Relaxed structures from a DFT study of interstitial H in amorphous In-Sn-Zn oxide (In:Sn:Zn = 3:1:2)

They can include metastable forms and reference structures, such as a clean host or a free molecule. Learned potentials proposed many of the starting structures, and made any amorphous part.

A periodic cell (HIn30O85Sn10Zn20, charge +1), relaxed in r2SCAN:
146
Lattice="12.2943 0 0 0 12.2943 0 0 0 12.2943" pbc="T T T"
O 10.879 1.351 0.157
O 6.909 10.955 0.167
In 10.921 5.166 0.27
O 0.792 5.045 0.622
In 4.961 6.498 0.686
O 8.97 8.442 0.731
In 3.494 0.027 0.841
O 3.355 10.085 0.848
Zn 8.895 10.431 0.825
O 8.002 1.848 0.911
O 3.402 2.758 0.937
O 5.671 4.574 0.898
In 5.463 9.582 0.879
Zn 1.564 3.282 1.124
In 11.065 8.344 1.094
O 11.037 10.401 1.11
In 7.754 3.978 1.179
Zn 1.588 6.699 1.284
Zn 6.956 0.345 1.559
O 10.054 3.777 1.637
O 5.098 0.891 1.808
O 3.396 6.801 1.944
O 6.081 7.886 1.905
O 10.973 6.48 2.02
O 0.778 8.421 1.994
Zn 8.042 7.6 2.132
In 10.856 1.951 2.197
O 8.121 5.687 2.423
In 4.719 3.079 2.51
O 12.001 0.26 2.569
O 8.919 11.239 2.639
O 0.626 2.802 2.768
In 2.2 9.787 2.754
O 2.726 11.825 2.84
O 5.485 10.438 2.912
O 6.664 3.578 3.086
Zn 9.878 5.125 3.062
In 11.049 10.814 3.207
O 1.389 6.078 3.469
O 6.832 0.616 3.697
In 1.374 0.927 3.66
O 3.779 4.484 3.847
In 12.007 7.266 3.794
O 10.553 8.785 3.762
In 4.735 12.272 3.751
O 9.647 1.668 3.909
Sn 3.295 6.501 3.949
O 3.442 1.819 4.025
Zn 0.78 4.307 4
O 7.72 7.739 4.111
O 3.35 8.658 4.059
In 5.846 8.756 4.081
In 7.081 5.634 4.313
O 0.665 10.518 4.268
O 11.315 5.231 4.393
Sn 8.312 11.831 4.445
O 5.246 6.667 4.548
In 7.566 2.467 4.587
O 8.663 4.307 4.883
O 10.238 11.516 5.144
In 9.091 8.626 5.41
O 7.541 10.273 5.369
O 0.315 1.044 5.499
Sn 3.709 3.266 5.492
O 5.699 2.795 5.571
O 4.189 11.528 5.599
Sn 10.56 1.196 5.681
O 1.731 4.001 5.71
O 0.604 7.988 5.677
H 1.543 7.641 5.809
Zn 3.52 9.603 5.761
O 8.332 1.041 6.024
O 2.829 6.708 6.008
Sn 10.258 4.843 6.051
Sn 0.261 9.972 6.124
O 9.642 6.721 6.228
O 5.235 8.87 6.231
O 10.962 3.02 6.428
Zn 0.889 2.546 6.665
O 6.816 5.711 6.653
O 10.717 9.232 6.673
In 4.867 6.718 6.775
O 2.938 1.948 6.908
O 2.182 10.375 6.912
Zn 1.496 5.611 7.03
Zn 6.238 3.876 7.095
O 4.292 4.494 7.096
Sn 3.314 0.026 7.188
O 7.871 8.376 7.261
O 11.842 5.459 7.357
In 6.641 10.022 7.351
O 10.348 0.637 7.647
Zn 10.099 10.826 7.645
Zn 11.299 7.446 7.731
O 12.11 11.079 7.802
O 9.185 4.576 7.938
Sn 8.339 6.551 7.875
In 8.386 1.118 8.231
O 8.327 11.131 8.333
O 4.952 12.237 8.304
O 6.918 2.649 8.386
Zn 12.123 0.686 8.455
O 0.448 2.581 8.535
Zn 3.21 3.884 8.549
O 0.542 8.239 8.649
In 11.074 3.87 8.696
O 4.847 7.269 8.747
O 2.156 12.252 8.877
O 2.136 5.45 8.959
In 1.29 10.18 9.049
O 9.899 7.111 9.055
O 6.009 10.068 9.411
O 7.379 6.101 9.632
In 5.544 1.478 9.688
O 9.426 2.478 9.837
Zn 4.349 10.944 9.85
O 3.654 2.571 9.854
In 7.891 4.046 9.933
Zn 6.193 8.005 9.936
O 3.049 9.526 9.994
O 7.368 0.485 10.149
In 3.34 7.283 10.092
O 0.054 0.656 10.347
Zn 12.293 7.967 10.446
Sn 7.707 10.754 10.379
Sn 2.156 1.155 10.544
O 7.891 8.777 10.514
O 11.61 4.354 10.667
In 1.433 5.01 10.896
O 4.088 0.248 11.04
O 6.321 3.037 10.955
In 9.007 7.137 10.982
O 0.418 9.972 11.039
Zn 11.813 2.421 11.109
O 1.455 2.869 11.397
O 3.587 5.464 11.362
O 1.689 7.381 11.433
O 9.4 11.405 11.354
In 8.953 1.21 11.506
O 11.056 7.157 11.633
O 5.002 8.041 11.572
In 4.487 3.642 11.659
O 8.803 5.058 11.767
Zn 2.151 9.389 11.813
In 11.912 11.713 12.043
O 1.647 0.191 12.291

A periodic cell (HIn30O85Sn10Zn20, charge +1), relaxed in HSE06:
146
Lattice="12.2943 0 0 0 12.2943 0 0 0 12.2943" pbc="T T T"
O 1.656 0.227 0.028
O 10.878 1.343 0.152
O 6.88 10.953 0.168
In 10.925 5.181 0.251
O 0.79 5.051 0.603
In 4.959 6.508 0.698
O 8.973 8.45 0.751
Zn 8.891 10.435 0.833
In 3.489 12.269 0.85
O 7.976 1.867 0.866
O 3.43 2.838 0.946
O 5.716 4.617 0.858
In 5.466 9.584 0.9
O 3.358 10.072 0.868
Zn 1.576 3.293 1.119
In 11.055 8.349 1.104
O 11.059 10.401 1.114
In 7.761 3.993 1.181
Zn 1.589 6.693 1.301
Zn 6.92 0.387 1.538
O 10.069 3.778 1.613
O 5.055 0.875 1.818
O 6.075 7.891 1.908
O 10.996 6.484 2.008
O 3.401 6.761 1.961
O 0.78 8.42 2.004
Zn 8.032 7.589 2.133
In 10.868 1.956 2.188
In 4.709 3.078 2.532
O 8.125 5.677 2.454
O 11.997 0.261 2.57
O 8.934 11.22 2.659
O 0.631 2.803 2.76
In 2.188 9.777 2.782
O 5.464 10.419 2.939
O 2.709 11.809 2.856
O 6.659 3.544 3.048
Zn 9.899 5.127 3.037
In 11.046 10.815 3.214
O 1.393 6.083 3.491
In 1.367 0.932 3.65
O 6.829 0.597 3.686
In 12.014 7.269 3.793
O 10.561 8.775 3.764
In 4.724 12.261 3.756
O 9.652 1.685 3.89
O 3.78 4.479 3.871
O 3.44 1.819 4.023
Zn 0.775 4.307 4.009
Sn 3.3 6.489 3.962
O 7.712 7.749 4.12
O 3.341 8.645 4.068
In 5.836 8.738 4.085
In 7.103 5.655 4.343
O 0.645 10.499 4.283
O 11.302 5.241 4.392
Sn 8.31 11.828 4.442
O 5.252 6.657 4.549
In 7.556 2.459 4.562
O 8.633 4.296 4.904
O 10.231 11.537 5.132
In 9.1 8.617 5.406
O 7.578 10.278 5.391
O 0.295 1.06 5.468
O 5.694 2.802 5.545
Sn 3.704 3.254 5.499
O 4.181 11.542 5.609
Sn 10.548 1.207 5.66
O 1.734 3.992 5.716
O 0.617 7.991 5.678
H 1.547 7.645 5.806
Zn 3.537 9.612 5.767
O 8.33 1.045 5.997
Sn 10.246 4.838 6.04
O 2.848 6.699 6.009
Sn 0.271 9.963 6.138
O 9.617 6.703 6.215
O 5.252 8.866 6.231
O 10.949 3.025 6.395
Zn 0.875 2.536 6.655
O 6.809 5.713 6.663
O 10.725 9.236 6.656
In 4.869 6.712 6.781
O 2.924 1.926 6.887
O 2.183 10.383 6.913
Zn 1.5 5.6 7.027
Zn 6.238 3.862 7.08
O 4.292 4.472 7.095
Sn 3.309 0.024 7.198
O 11.833 5.466 7.338
O 7.889 8.357 7.261
In 6.676 9.993 7.35
O 10.33 0.642 7.625
Zn 10.099 10.836 7.618
Zn 11.297 7.452 7.739
O 12.116 11.083 7.792
O 9.201 4.574 7.933
Sn 8.342 6.535 7.87
In 8.379 1.111 8.22
O 8.33 11.127 8.339
O 4.932 12.258 8.318
O 6.929 2.636 8.374
Zn 12.084 0.688 8.477
O 0.397 2.579 8.519
Zn 3.234 3.89 8.571
In 11.084 3.908 8.688
O 0.518 8.277 8.658
O 4.839 7.258 8.751
O 2.169 12.251 8.891
O 2.125 5.433 8.964
O 9.89 7.102 9.046
In 1.288 10.197 9.056
O 6.019 10.071 9.392
O 7.395 6.081 9.618
In 5.548 1.483 9.684
O 9.41 2.474 9.848
Zn 4.35 10.946 9.836
O 3.661 2.561 9.868
In 7.898 4.038 9.936
Zn 6.184 8.009 9.947
O 3.049 9.523 9.98
O 7.359 0.478 10.139
In 3.348 7.279 10.102
O 0.084 0.642 10.361
Sn 7.697 10.753 10.378
Zn 0.014 8 10.469
O 7.883 8.778 10.529
Sn 2.176 1.146 10.561
O 11.618 4.353 10.661
O 6.306 3.05 10.917
In 1.445 4.994 10.896
In 9.011 7.142 10.964
O 0.447 10.003 11.05
O 4.072 0.237 11.057
Zn 11.822 2.413 11.095
O 3.584 5.461 11.346
O 1.464 2.862 11.389
O 1.701 7.386 11.425
O 9.362 11.403 11.365
In 8.954 1.201 11.498
O 11.044 7.181 11.634
O 4.994 8.04 11.587
In 4.511 3.665 11.663
O 8.814 5.081 11.767
Zn 2.176 9.379 11.804
In 11.948 11.726 12.078

A periodic cell (HIn30O85Sn10Zn20, net moment 1 μB), relaxed in r2SCAN:
146
Lattice="12.2943 0 0 0 12.2943 0 0 0 12.2943" pbc="T T T"
O 10.88 1.32 0.196
O 6.907 10.947 0.188
In 10.896 5.151 0.27
O 0.763 5.045 0.615
In 4.904 6.513 0.737
O 8.98 8.416 0.756
In 3.444 12.241 0.808
O 7.963 1.826 0.927
O 3.387 2.789 0.903
O 5.63 4.596 0.913
In 5.436 9.582 0.877
O 3.348 10.069 0.88
Zn 8.894 10.407 0.855
Zn 1.547 3.284 1.072
In 11.094 8.325 1.11
O 11.037 10.394 1.148
In 7.699 3.96 1.161
Zn 1.513 6.627 1.415
O 0.957 8.558 1.506
Zn 6.894 0.326 1.552
O 10.036 3.736 1.614
O 5.031 0.855 1.789
O 6.063 7.892 1.921
O 3.346 6.844 2.009
O 10.996 6.461 2.062
In 10.851 1.917 2.229
Zn 8.027 7.594 2.157
O 8.103 5.664 2.427
In 4.672 3.077 2.498
O 11.97 0.242 2.739
O 0.619 2.814 2.722
O 8.903 11.218 2.657
In 2.185 9.759 2.784
O 2.643 11.823 2.836
O 5.482 10.447 2.916
O 6.628 3.545 3.069
Zn 9.821 5.029 3.059
In 11.04 10.752 3.263
O 1.295 6.169 3.472
O 6.777 0.599 3.717
In 1.394 0.999 3.671
O 10.442 8.718 3.749
In 4.664 12.25 3.735
O 3.713 4.511 3.823
O 9.612 1.68 3.929
O 3.442 1.859 4.012
Zn 0.792 4.307 3.972
Sn 3.238 6.535 4.021
In 11.771 7.097 3.985
O 7.666 7.722 4.12
O 3.367 8.704 4.132
In 5.785 8.751 4.082
In 7.029 5.618 4.312
O 0.576 10.102 4.281
O 11.228 5.024 4.41
Sn 8.276 11.819 4.446
O 5.225 6.655 4.543
In 7.529 2.44 4.594
O 8.575 4.285 4.909
O 10.192 11.501 5.144
In 8.991 8.608 5.44
O 7.508 10.284 5.403
O 0.289 1.197 5.466
Sn 3.7 3.321 5.494
O 3.853 11.561 5.509
O 5.687 2.826 5.569
Sn 10.556 1.155 5.683
O 1.71 4.042 5.685
O 0.154 7.485 5.909
Zn 3.458 9.597 5.931
O 2.905 6.675 6.031
O 8.326 1.014 6.051
Sn 10.157 4.767 6.104
O 9.57 6.669 6.226
O 5.238 8.905 6.204
Sn 0.204 9.487 6.175
H 1.989 9.084 6.442
O 10.71 2.927 6.587
Zn 0.927 2.603 6.691
O 6.792 5.707 6.693
O 10.558 9.247 6.722
In 4.872 6.713 6.806
O 2.964 1.998 6.916
Zn 1.371 5.845 6.942
Zn 6.223 3.856 7.132
O 4.307 4.484 7.125
Sn 3.443 0.094 7.275
O 7.79 8.363 7.29
O 11.751 5.303 7.391
In 6.595 10.043 7.39
Zn 10.076 10.866 7.541
O 0.182 11.017 7.507
O 10.418 0.497 7.666
Zn 11.243 7.292 7.679
O 3.162 10.372 7.729
Sn 8.296 6.559 7.916
O 9.106 4.602 8.035
In 8.406 1.093 8.247
O 5.147 0.074 8.256
Zn 12.262 0.589 8.385
O 6.949 2.652 8.42
O 8.298 11.14 8.354
O 0.449 2.536 8.522
Zn 3.117 3.88 8.512
O 0.462 8.329 8.511
In 11.028 3.751 8.719
O 4.819 7.337 8.76
O 2.112 0.111 8.869
O 2.063 5.444 8.889
O 9.881 7.148 9.07
In 1.386 10.178 9.056
O 5.981 10.088 9.447
In 5.561 1.501 9.75
O 7.349 6.141 9.688
O 9.436 2.438 9.837
Zn 4.273 10.863 9.81
O 3.664 2.612 9.866
In 7.895 4.054 9.931
Zn 6.188 8.003 9.967
In 3.325 7.327 10.121
O 7.385 0.499 10.208
O 12.277 0.644 10.318
Zn 12.157 7.994 10.318
O 2.967 9.514 10.287
Sn 7.694 10.768 10.4
O 7.882 8.798 10.538
Sn 2.141 1.194 10.56
O 11.558 4.322 10.678
In 1.364 5.082 10.848
O 0.299 9.948 10.947
O 4.058 0.224 10.995
O 6.329 3.078 10.998
In 8.98 7.145 11.015
Zn 11.793 2.391 11.12
O 1.532 7.279 11.206
O 1.421 2.901 11.368
O 3.548 5.519 11.389
O 9.408 11.391 11.385
In 8.958 1.202 11.542
In 4.461 3.701 11.633
O 11.024 7.145 11.637
O 5.015 8.026 11.602
O 8.778 5.042 11.778
Zn 1.904 9.244 12.008
In 11.835 11.662 11.965
O 1.593 0.205 12.278

A periodic cell (HIn30O85Sn10Zn20, net moment 1 μB), relaxed in HSE06:
146
Lattice="12.2943 0 0 0 12.2943 0 0 0 12.2943" pbc="T T T"
O 1.651 0.289 0.068
O 11.016 1.253 0.103
In 10.938 5.201 0.211
O 6.816 10.973 0.191
O 0.789 4.982 0.584
In 4.893 6.541 0.66
O 8.969 8.419 0.75
O 8.015 1.815 0.915
O 3.407 2.854 0.875
O 5.68 4.666 0.888
In 5.399 9.604 0.921
O 3.312 10.064 0.884
Zn 8.905 10.414 0.861
In 3.44 12.21 0.919
Zn 1.531 3.205 1.018
In 7.716 3.969 1.127
In 11.095 8.346 1.116
O 11.047 10.397 1.216
Zn 6.845 0.383 1.537
O 10.116 3.73 1.535
Zn 1.423 6.554 1.496
O 0.966 8.513 1.57
O 4.972 0.877 1.885
O 3.322 6.593 1.918
O 6.02 7.895 1.896
O 11.137 6.483 2.046
Zn 7.983 7.582 2.127
In 10.881 1.911 2.192
O 8.166 5.644 2.423
In 4.649 3.037 2.499
O 11.969 0.217 2.708
O 0.635 2.781 2.727
O 8.893 11.133 2.694
In 2.127 9.736 2.848
Zn 9.937 5.081 2.948
O 2.635 11.773 2.948
O 6.599 3.54 3.033
O 5.397 10.423 2.988
In 11.028 10.739 3.325
O 1.321 6.141 3.543
O 6.756 0.55 3.674
In 1.349 0.968 3.724
O 3.718 4.438 3.831
O 10.446 8.683 3.762
O 9.637 1.727 3.896
Sn 3.302 6.434 3.915
In 4.63 12.216 3.851
Zn 0.762 4.285 3.977
O 3.35 8.528 3.99
O 3.389 1.818 4.108
In 11.843 7.162 4.059
O 7.638 7.722 4.099
In 5.745 8.72 4.114
In 7.096 5.608 4.283
O 11.226 5.095 4.399
O 0.548 10.123 4.385
Sn 8.209 11.741 4.434
In 7.504 2.416 4.504
O 5.259 6.567 4.521
O 8.547 4.234 4.939
O 10.129 11.528 5.143
In 8.974 8.579 5.426
O 7.448 10.233 5.423
O 0.231 1.143 5.499
Sn 3.691 3.332 5.513
O 5.655 2.709 5.603
Sn 10.477 1.174 5.671
O 1.697 4.039 5.707
O 3.913 11.646 5.752
O 8.219 0.982 5.926
O 0.305 7.625 5.947
O 2.986 6.689 6.003
Zn 3.226 8.653 5.969
Sn 10.149 4.763 6.064
O 9.586 6.664 6.221
O 5.158 8.794 6.215
Sn 0.173 9.598 6.329
H 2.546 10.727 6.315
O 10.825 2.963 6.492
Zn 0.792 2.623 6.687
O 6.876 5.632 6.687
O 10.502 9.26 6.701
In 5.005 6.588 6.81
O 2.161 9.967 6.811
Zn 1.394 5.829 6.915
O 2.956 2.181 7.07
Zn 6.294 3.776 7.122
O 4.381 4.497 7.102
Sn 3.858 0.467 7.319
O 11.762 5.36 7.335
O 7.742 8.269 7.256
In 6.532 9.898 7.401
Zn 11.232 7.342 7.649
Zn 10.023 10.868 7.608
O 10.121 0.593 7.663
O 12.175 11.134 7.674
Sn 8.33 6.52 7.927
In 7.979 0.877 8.031
O 9.174 4.595 8.02
O 5.634 0.449 8.096
O 8.201 11.017 8.355
Zn 11.889 0.688 8.46
O 7.086 2.735 8.514
Zn 3.19 3.879 8.511
O 0.34 8.537 8.506
O 0.312 2.482 8.564
In 11.06 3.898 8.721
O 4.802 7.369 8.706
O 2.096 5.43 8.838
O 2.767 12.118 8.872
O 9.879 7.156 9.073
In 1.13 10.416 9.238
O 5.851 10.222 9.421
O 7.37 6.108 9.676
In 5.649 1.534 9.934
O 3.729 2.578 9.884
In 8.021 4.046 9.995
In 3.273 7.351 10.019
Zn 6.142 7.925 9.982
Zn 4.159 10.86 10.033
O 0.417 0.173 10.14
O 2.82 9.514 10.126
O 7.457 0.513 10.199
O 9.716 2.612 10.157
Zn 12.145 7.996 10.304
Sn 7.607 10.765 10.422
Sn 2.244 1.122 10.546
O 7.777 8.794 10.515
O 11.673 4.509 10.615
In 1.443 5.072 10.839
Zn 11.722 2.503 11.044
In 8.97 7.201 11.015
O 4.14 0.253 11.133
O 6.408 3.117 11.084
O 1.528 7.256 11.137
O 0.264 9.877 11.15
O 1.369 2.805 11.267
O 3.591 5.515 11.261
O 9.328 11.336 11.399
In 9.027 1.157 11.537
O 11 7.199 11.641
O 4.924 8.079 11.568
In 4.517 3.749 11.65
O 8.81 5.125 11.8
Zn 1.917 9.133 12.03
In 12.005 11.662 12.129

A periodic cell (HIn30O85Sn10Zn20, charge -1), relaxed in r2SCAN:
146
Lattice="12.2943 0 0 0 12.2943 0 0 0 12.2943" pbc="T T T"
O 10.88 1.315 0.207
O 6.911 10.943 0.186
In 10.89 5.15 0.274
O 0.744 5.006 0.628
In 4.914 6.504 0.724
O 8.96 8.418 0.763
In 3.454 12.223 0.787
O 7.962 1.816 0.928
O 3.394 2.772 0.898
O 5.639 4.587 0.902
In 5.442 9.575 0.876
O 3.357 10.064 0.883
Zn 8.886 10.408 0.857
Zn 1.553 3.263 1.078
In 11.075 8.324 1.128
O 11.027 10.395 1.146
In 7.701 3.955 1.168
Zn 1.511 6.619 1.366
O 0.951 8.557 1.496
Zn 6.902 0.315 1.572
O 10.025 3.733 1.62
O 5.031 0.834 1.78
O 6.053 7.887 1.932
O 3.34 6.794 1.975
O 10.982 6.454 2.062
In 10.856 1.917 2.234
Zn 8.018 7.602 2.178
O 8.092 5.669 2.446
In 4.674 3.069 2.499
O 8.883 11.248 2.646
O 0.625 2.804 2.731
O 11.971 0.244 2.752
In 2.191 9.749 2.789
O 2.641 11.823 2.825
O 5.495 10.454 2.921
O 6.635 3.518 3.046
Zn 9.812 5.027 3.066
In 11.036 10.752 3.261
O 1.284 6.175 3.449
O 6.76 0.605 3.738
In 1.402 0.991 3.685
O 10.415 8.712 3.709
In 4.648 12.238 3.744
O 3.692 4.508 3.803
O 9.613 1.69 3.931
O 3.454 1.861 4.018
Zn 0.797 4.316 3.962
Sn 3.227 6.544 3.998
In 11.764 7.101 3.981
O 7.648 7.744 4.136
O 3.385 8.678 4.097
In 5.739 8.739 4.08
O 0.558 10.076 4.244
In 7.039 5.638 4.346
O 11.225 5.019 4.405
Sn 8.274 11.832 4.449
O 5.217 6.632 4.541
In 7.529 2.45 4.596
O 8.575 4.291 4.917
O 10.191 11.511 5.129
In 8.993 8.627 5.446
O 7.515 10.304 5.415
O 0.294 1.189 5.478
O 5.698 2.897 5.548
Sn 3.7 3.348 5.492
O 3.774 11.594 5.518
Sn 10.558 1.16 5.686
O 1.701 4.038 5.677
O 0.134 7.456 5.899
O 8.328 1.024 6.048
O 2.897 6.651 6.009
Zn 3.489 9.653 6.003
Sn 10.165 4.781 6.108
O 9.548 6.673 6.214
O 5.25 8.898 6.21
Sn 0.263 9.464 6.16
H 1.971 9.197 6.476
O 10.711 2.937 6.577
Zn 0.938 2.599 6.698
O 6.787 5.729 6.701
O 10.59 9.245 6.692
In 4.851 6.722 6.802
O 2.988 2.039 6.934
Zn 1.351 5.869 6.927
Zn 6.221 3.871 7.147
O 4.31 4.499 7.136
Sn 3.52 0.133 7.323
O 7.806 8.388 7.304
O 11.745 5.309 7.403
In 6.604 10.072 7.385
Zn 10.158 10.857 7.578
O 0.137 10.984 7.559
O 10.424 0.516 7.662
Zn 11.245 7.317 7.68
Sn 8.294 6.574 7.916
O 3.329 10.486 7.921
O 9.112 4.618 8.035
O 5.34 0.247 8.06
In 8.396 1.08 8.238
Zn 12.282 0.588 8.381
O 6.988 2.689 8.424
O 8.35 11.129 8.369
O 0.445 2.56 8.527
Zn 3.101 3.844 8.492
O 0.49 8.276 8.544
In 11.02 3.75 8.717
O 2.062 0.202 8.817
O 4.799 7.341 8.762
O 2.074 5.433 8.898
In 1.426 10.146 9.029
O 9.877 7.163 9.069
O 5.986 10.134 9.434
In 5.573 1.485 9.728
O 7.348 6.143 9.69
O 9.445 2.441 9.847
Zn 4.218 10.736 9.802
O 3.671 2.598 9.873
In 7.899 4.053 9.931
Zn 6.167 8.01 9.959
In 3.281 7.259 10.106
O 7.4 0.5 10.206
O 12.256 0.646 10.321
Zn 12.167 7.979 10.34
O 2.922 9.398 10.334
Sn 7.703 10.77 10.395
Sn 2.135 1.184 10.548
O 7.863 8.797 10.536
O 11.545 4.317 10.683
In 1.349 5.042 10.85
O 4.047 0.161 10.924
O 0.3 9.948 10.933
O 6.333 3.056 10.992
In 8.968 7.149 11.013
Zn 11.778 2.385 11.117
O 1.502 7.204 11.255
O 1.416 2.884 11.371
O 3.556 5.496 11.387
O 9.413 11.389 11.389
In 8.961 1.203 11.545
In 4.471 3.684 11.628
O 11.002 7.149 11.648
O 5.034 8.023 11.605
O 8.77 5.043 11.784
In 11.825 11.649 11.946
Zn 1.88 9.219 12.027
O 1.602 0.193 12.265

A periodic cell (HIn30O85Sn10Zn20, charge -1), relaxed in HSE06:
146
Lattice="12.2943 0 0 0 12.2943 0 0 0 12.2943" pbc="T T T"
O 10.883 1.312 0.2
O 6.889 10.938 0.182
In 10.894 5.156 0.253
O 0.741 5.014 0.607
In 4.909 6.513 0.742
O 8.96 8.415 0.783
In 3.441 12.174 0.79
O 7.962 1.824 0.862
O 3.42 2.846 0.903
O 5.681 4.634 0.862
In 5.444 9.579 0.895
O 3.357 10.041 0.9
Zn 8.878 10.41 0.863
Zn 1.563 3.274 1.067
In 11.065 8.324 1.142
O 11.043 10.389 1.145
In 7.706 3.96 1.166
Zn 1.501 6.608 1.4
Zn 6.868 0.383 1.549
O 0.951 8.549 1.51
O 10.036 3.738 1.598
O 4.985 0.805 1.78
O 6.041 7.893 1.936
O 3.341 6.754 1.995
O 10.997 6.455 2.06
In 10.863 1.921 2.221
Zn 7.996 7.576 2.171
In 4.663 3.062 2.513
O 8.068 5.648 2.513
O 11.966 0.246 2.737
O 0.629 2.802 2.72
O 8.908 11.213 2.672
In 2.181 9.735 2.807
O 2.624 11.803 2.838
O 6.642 3.375 2.939
O 5.461 10.432 2.943
Zn 9.824 5.032 3.038
In 11.037 10.757 3.26
O 1.288 6.169 3.474
O 6.761 0.569 3.721
In 1.389 0.986 3.67
O 10.442 8.704 3.721
In 4.635 12.228 3.742
O 3.707 4.503 3.82
O 9.625 1.712 3.914
O 3.442 1.859 4.012
Zn 0.785 4.306 3.973
Sn 3.238 6.527 4.01
In 11.769 7.091 3.993
O 7.646 7.793 4.141
O 3.372 8.656 4.099
In 5.713 8.728 4.087
O 0.553 10.086 4.253
O 11.204 5.022 4.408
Sn 8.276 11.825 4.447
In 7.106 5.731 4.455
In 7.518 2.441 4.553
O 5.23 6.63 4.554
O 8.531 4.275 4.953
O 10.195 11.535 5.113
O 0.272 1.209 5.449
In 9.012 8.638 5.444
O 7.553 10.315 5.447
O 5.698 2.91 5.506
Sn 3.7 3.339 5.49
O 3.797 11.613 5.535
Sn 10.545 1.173 5.671
O 1.706 4.03 5.679
O 0.129 7.472 5.901
O 8.323 1.026 6.017
O 2.909 6.633 6.01
Zn 3.499 9.674 6.011
Sn 10.147 4.773 6.104
O 9.506 6.653 6.183
O 5.256 8.897 6.218
Sn 0.26 9.473 6.158
H 1.956 9.194 6.484
O 10.674 2.939 6.569
Zn 0.939 2.584 6.692
O 6.78 5.746 6.726
O 10.595 9.256 6.681
In 4.839 6.716 6.819
O 2.985 2.033 6.918
Zn 1.357 5.845 6.936
Zn 6.231 3.854 7.118
O 4.319 4.48 7.126
Sn 3.506 0.143 7.332
O 7.828 8.374 7.3
O 11.722 5.309 7.383
In 6.635 10.039 7.387
O 10.406 0.519 7.643
Zn 10.153 10.862 7.576
O 0.143 10.981 7.562
Zn 11.258 7.319 7.68
Sn 8.307 6.573 7.922
O 3.3 10.504 7.916
O 9.115 4.63 8.042
O 5.294 0.264 8.105
In 8.391 1.076 8.218
Zn 12.261 0.58 8.4
O 7.007 2.683 8.408
O 8.345 11.13 8.377
O 0.396 2.546 8.505
Zn 3.13 3.842 8.503
O 0.474 8.294 8.554
In 11.017 3.763 8.707
O 2.07 0.227 8.828
O 4.793 7.324 8.775
O 2.059 5.397 8.892
In 1.424 10.141 9.029
O 9.879 7.169 9.061
O 5.995 10.129 9.418
In 5.582 1.501 9.733
O 7.372 6.142 9.687
O 9.442 2.447 9.845
Zn 4.223 10.753 9.776
O 3.686 2.6 9.894
In 7.909 4.053 9.926
Zn 6.169 8.003 9.975
In 3.303 7.281 10.139
O 7.398 0.497 10.193
O 12.274 0.63 10.337
O 2.927 9.407 10.325
Zn 12.175 8 10.357
Sn 7.691 10.772 10.396
O 7.865 8.803 10.546
Sn 2.157 1.18 10.563
O 11.557 4.317 10.671
In 1.363 5.044 10.845
O 4.032 0.158 10.943
O 0.32 9.967 10.942
O 6.327 3.081 10.955
In 8.976 7.157 11
Zn 11.796 2.379 11.1
O 1.511 7.207 11.236
O 1.429 2.88 11.359
O 3.553 5.501 11.375
O 9.387 11.382 11.393
In 8.979 1.189 11.517
In 4.493 3.713 11.63
O 5.03 8.021 11.622
O 10.992 7.163 11.655
O 8.779 5.063 11.788
Zn 1.885 9.21 12.027
In 11.852 11.657 11.97
O 1.608 0.217 12.285
